Relaxed structures: Pnma CaZrO3(010) on I4/mmm Sr2TiO4(001)

1 cell of CaZrO3(010) on 2 of Sr2TiO4(001), with [100] along [1-10]; the film is strained by −1.5% and −4.8% in the plane and +2.3% along its normal. The learned potential PET-MAD placed the film on the substrate, for up to three pairs of terminations. DFT then relaxed up to 6 Å on each side of the interface, with the rest of the substrate held and the rest of the film rigid, and the same atoms of each slab alone.

The interface (10 Ca, 54 O, 12 Sr, 6 Ti and 10 Zr atoms), relaxed in r2SCAN+rVV10:
92
Lattice="3.8813 3.8813 0 -3.8813 3.8813 0 0 0 50.4" pbc="T T F"
O -0.007 3.88 6.686
O 3.875 3.88 6.686
Sr -1.936 1.946 6.853
Sr 1.946 1.946 6.853
Ti 0.002 0.004 8.626
O -0.003 1.942 8.638
O -1.944 3.883 8.64
Ti 0.002 3.885 8.626
O 1.937 3.882 8.64
O -0.003 5.823 8.638
Sr -1.939 1.944 10.485
Sr 1.942 1.944 10.485
O -0.005 3.882 10.639
O 3.876 3.882 10.639
O -1.941 1.941 12.952
O 1.941 1.941 12.952
Sr 0 0 13.111
Sr 0 3.881 13.111
Ti -1.941 1.941 14.942
O 0 1.941 14.942
Ti 1.941 1.941 14.942
O -1.941 3.881 14.942
O 1.941 3.881 14.942
O 0 5.822 14.942
Sr 0 0 16.773
Sr 0 3.881 16.773
O -1.941 1.941 16.932
O 1.941 1.941 16.932
O -0.043 0.059 19.238
O 0.061 3.836 19.238
Sr 1.917 1.948 19.407
Sr 1.95 5.797 19.407
O -1.936 3.86 21.134
O -0.019 5.824 21.133
Ti -0.021 3.876 21.201
Ti -0.004 7.741 21.201
O 0.007 1.942 21.294
O 1.944 3.886 21.294
Sr -1.962 5.783 23.106
Sr 1.903 5.799 23.106
O -3.718 3.783 23.189
O -0.096 4.043 23.189
O -0.611 1.953 25.068
O 1.956 3.268 25.069
Zr -0.013 0.056 25.349
Zr 0.058 3.866 25.349
O -1.934 4.353 25.675
O 0.475 5.826 25.673
Ca -1.783 2.165 27.319
Ca -1.714 5.977 27.32
O 0.249 3.383 27.38
O 3.386 4.129 27.38
O -1.928 4.389 28.95
O 0.509 5.833 28.945
Zr -3.86 3.884 29.425
Zr 0.006 3.901 29.425
O -0.434 1.959 29.887
O 1.961 3.444 29.886
Ca 1.725 1.811 31.457
O -3.325 3.644 31.46
O -0.23 4.442 31.46
Ca 1.815 5.603 31.457
O -0.45 1.962 33.042
O 1.956 3.435 33.044
Zr 0.014 0.019 33.504
Zr 0.013 3.9 33.505
O -1.931 4.358 33.972
O 0.466 5.837 33.976
Ca -1.789 2.195 35.55
Ca -1.696 5.99 35.55
O 0.258 3.357 35.553
O 3.355 4.158 35.553
O -1.928 4.364 37.135
O 0.475 5.839 37.134
Zr 0.015 0.02 37.597
Zr 0.015 3.9 37.596
O -0.44 1.964 38.07
O 1.959 3.444 38.066
Ca 1.741 1.812 39.646
O -3.331 3.66 39.625
O -0.225 4.435 39.625
Ca 1.807 5.625 39.648
O -0.514 1.958 41.318
O 1.954 3.371 41.318
Zr -3.839 3.873 41.692
Zr -0.012 3.926 41.692
O -1.935 4.509 42.052
O 0.622 5.832 42.053
Ca -1.626 2.013 43.586
Ca 2.013 2.258 43.586
O 0.144 3.44 43.715
O 3.434 4.028 43.715

The strained slab of Pnma CaZrO3(010) alone (10 Ca, 30 O and 10 Zr atoms), relaxed in r2SCAN+rVV10:
50
Lattice="3.8813 3.8813 0 -3.8813 3.8813 0 0 0 32" pbc="T T F"
O -0.556 1.968 6.6
O 1.971 3.321 6.607
Zr -0.064 0.124 7.101
Zr 0.126 3.813 7.101
O -1.951 4.168 7.487
O 0.292 5.808 7.483
Ca -1.856 2.239 8.938
Ca -1.639 5.904 8.938
O 0.311 3.32 9.047
O 3.324 4.191 9.046
O -1.926 4.335 10.594
O 0.454 5.834 10.589
Zr 0.011 0.012 11.097
Zr 0.015 3.89 11.097
O -0.399 1.96 11.595
O 1.962 3.479 11.594
Ca 1.724 1.81 13.122
O -3.326 3.642 13.126
O -0.231 4.441 13.125
Ca 1.814 5.602 13.123
O -0.451 1.961 14.707
O 1.955 3.434 14.709
Zr 0.013 0.017 15.169
Zr 0.012 3.898 15.17
O -1.932 4.357 15.637
O 0.465 5.836 15.641
Ca -1.79 2.194 17.215
O 0.257 3.356 17.218
O 3.353 4.157 17.218
Ca -1.697 5.988 17.215
O -1.929 4.363 18.8
O 0.473 5.837 18.799
Zr 0.014 0.019 19.262
Zr 0.014 3.899 19.261
O -0.441 1.962 19.735
O 1.958 3.443 19.732
Ca 1.74 1.811 21.311
O -3.333 3.659 21.29
O -0.226 4.434 21.29
Ca 1.806 5.624 21.313
O -0.515 1.957 22.983
O 1.952 3.37 22.983
Zr -3.84 3.872 23.357
Zr -0.013 3.925 23.357
O -1.936 4.508 23.717
O 0.621 5.83 23.718
Ca -1.627 2.011 25.252
Ca 2.012 2.257 25.251
O 0.143 3.439 25.38
O 3.433 4.026 25.38

The interface (10 Ca, 54 O, 12 Sr, 6 Ti and 10 Zr atoms), relaxed in r2SCAN+rVV10:
92
Lattice="3.8813 3.8813 0 -3.8813 3.8813 0 0 0 51.2" pbc="T T F"
O -0.007 3.88 6.837
O 3.875 3.88 6.837
Sr -1.936 1.946 7.003
Sr 1.946 1.946 7.003
Ti 0.002 0.004 8.777
O -0.003 1.942 8.789
O -1.944 3.883 8.79
Ti 0.002 3.885 8.777
O 1.937 3.882 8.79
O -0.003 5.823 8.789
Sr -1.939 1.944 10.635
Sr 1.942 1.944 10.635
O -0.005 3.882 10.79
O 3.876 3.882 10.79
O -1.941 1.941 13.103
O 1.941 1.941 13.103
Sr 0 0 13.261
Sr 0 3.881 13.261
Ti -1.941 1.941 15.092
O 0 1.941 15.092
Ti 1.941 1.941 15.092
O -1.941 3.881 15.092
O 1.941 3.881 15.092
O 0 5.822 15.092
Sr 0 0 16.923
Sr 0 3.881 16.923
O -1.941 1.941 17.082
O 1.941 1.941 17.082
O 0.027 3.849 19.391
O 3.856 3.904 19.392
Sr -1.93 1.934 19.551
Sr 1.933 1.952 19.551
O -1.938 3.884 21.332
O 0.008 5.819 21.33
O 0.007 1.938 21.413
Ti -3.872 3.879 21.375
Ti -0.003 3.891 21.375
O 1.944 3.883 21.412
Sr -1.934 1.948 23.191
Sr -1.931 5.829 23.191
O -0.071 3.936 23.364
O 0.059 7.684 23.364
O 1.481 2.026 25.568
O 2.03 5.358 25.568
Ca 0.023 0.189 25.663
Ca 0.193 3.899 25.663
O -1.404 3.818 27.251
O -0.06 6.359 27.257
Zr -1.968 5.736 27.628
Zr 1.858 5.791 27.628
O -0.051 1.397 28.015
O 1.397 3.827 28.012
O -2.241 2.419 29.676
Ca -0.194 3.596 29.652
Ca 3.602 3.683 29.653
O -1.46 5.516 29.676
O -0.053 1.418 31.252
O 1.422 3.826 31.25
Zr -1.995 5.764 31.712
Zr 1.885 5.763 31.713
O -1.543 3.82 32.184
O -0.058 6.222 32.18
O 1.345 2.14 33.761
Ca -3.705 3.972 33.758
Ca 0.084 4.059 33.758
O 2.13 5.221 33.761
O -1.534 3.821 35.342
O -0.056 6.228 35.343
Zr -1.994 5.765 35.805
Zr 1.887 5.764 35.804
O -0.05 1.427 36.275
O 1.433 3.827 36.278
Ca 3.597 3.675 37.85
O -2.239 2.424 37.853
Ca -0.194 3.586 37.851
O -1.453 5.507 37.853
O -0.053 1.418 39.437
O 1.422 3.826 39.435
Zr -2 5.757 39.889
Zr 1.882 5.758 39.891
O -1.556 3.816 40.393
O -0.061 6.205 40.387
O 1.313 2.167 41.937
O 2.17 5.188 41.937
Ca -3.662 3.901 42.033
Ca 0.023 4.098 42.035
O -1.707 3.793 43.506
O -0.082 6.045 43.499
Zr 1.809 1.986 43.883
Zr 1.99 5.685 43.883
O -0.042 1.3 44.356
O 1.31 3.834 44.366

The strained slab of Pnma CaZrO3(010) alone (10 Ca, 30 O and 10 Zr atoms), relaxed in r2SCAN+rVV10:
50
Lattice="3.8813 3.8813 0 -3.8813 3.8813 0 0 0 32" pbc="T T F"
O 1.423 2.013 6.615
O 2.02 5.299 6.615
Ca 0.011 0.236 6.741
Ca 0.242 3.886 6.742
O -1.388 3.812 8.271
O -0.063 6.368 8.27
Zr -1.968 5.736 8.633
Zr 1.86 5.789 8.633
O -0.056 1.356 9.014
O 1.362 3.819 9.012
O -2.241 2.41 10.696
Ca -0.201 3.598 10.677
Ca 3.604 3.675 10.68
O -1.467 5.517 10.696
O -0.055 1.415 12.272
O 1.42 3.823 12.27
Zr -1.997 5.761 12.732
Zr 1.883 5.761 12.733
O -1.545 3.817 13.204
O -0.06 6.22 13.201
O 1.343 2.138 14.781
Ca -3.707 3.97 14.778
Ca 0.081 4.056 14.778
O 2.128 5.219 14.781
O -1.536 3.819 16.362
O -0.058 6.226 16.363
Zr -1.996 5.763 16.825
Zr 1.885 5.761 16.825
O -0.052 1.424 17.295
O 1.431 3.825 17.299
O -2.241 2.422 18.873
Ca -0.196 3.583 18.871
Ca 3.595 3.672 18.87
O -1.455 5.505 18.874
O -0.055 1.415 20.457
O 1.42 3.823 20.455
Zr -2.002 5.755 20.909
Zr 1.88 5.755 20.911
O -1.558 3.813 21.413
O -0.063 6.203 21.407
O 1.311 2.165 22.957
O 2.168 5.186 22.957
Ca -3.664 3.899 23.053
Ca 0.021 4.095 23.055
O -1.71 3.791 24.526
O -0.084 6.043 24.519
Zr 1.807 1.983 24.903
Zr 1.988 5.682 24.904
O -0.044 1.298 25.376
O 1.308 3.831 25.386
